Sc2Te2Se (Immm)

Sc2Te2Se was derived from Sc2S2Se (Immm; itself a constructed crystal) by replacing S by Te.

Structure relaxed by r2SCAN in the program VASP. Relaxed separately: PBEsol (VASP), the machine-learned potential MACE-MPA-0 and MS-PBEl (VASP).

Computing times, on virtual CPUs of a shared Intel Xeon server
Method | k-points | One run
r2SCAN (VASP) | 11×11×11 | 2.6 min on 8 CPUs
PBEsol (VASP) | 11×11×11 | 4.1 min on 2 CPUs
LAK (VASP) | 11×11×11 | 8.8 min on 2 CPUs
MS-PBEl (VASP) | 11×11×11 | 2.9 min on 8 CPUs
HSE06 (VASP) | 10×10×10 | 64 min on 16 CPUs
MACE-MPA-0 | n/a | under 1 s on 1 CPU
One run is the wall time to compute the 5-atom cell from scratch, at fixed geometry with those k-points, plus any analysis of its bands, orbitals and charges, which differs between methods. HSE06 (VASP) takes its exact exchange from every second k-point along each axis.

MS-PBEl is a meta-GGA “made simple”, meant for molecules on metals. The density of states is a broadened average over interpolated bands, and can be 20% or more from the value at the Fermi level itself.

Property | Method and value
Formation energy (eV/atom) | r2SCAN gives −1.580, PBEsol gives −1.348, MACE-MPA-0 gives −1.358, MS-PBEl gives −1.410
Volume per atom (Å³) | r2SCAN gives 28.21, PBEsol gives 26.69, MACE-MPA-0 gives 28.28, MS-PBEl gives 28.99
Bulk modulus (GPa) | MACE-MPA-0 gives 33
Density of states at E_F (states/eV per atom) | r2SCAN gives 0.02, PBEsol gives 0.09, MS-PBEl gives 0.02
Shear modulus (GPa) | MACE-MPA-0 gives 25
Debye temperature from elasticity (K) | MACE-MPA-0 gives 244
Highest phonon at Γ (cm⁻¹) | MACE-MPA-0 gives 214

It has no band gap in r2SCAN, and the states at the Fermi level are mainly Sc d and Te p.

At 0 K, local-orbital PBEsol in the program SIESTA finds no imaginary vibration at the zone centre.

The crystal is orthorhombic (Immm). Its primitive cell in fractional coordinates:
a, b, c = 3.946, 5.866, 7.046 Å; α, β, γ = 114.6°, 106.26°, 90°
Te 0.1713 0.6713 0.3425
Te 0.8287 0.3287 0.6575
Sc 0.8456 0.8456 0.6912
Sc 0.1544 0.1544 0.3088
Se 0.5 0 0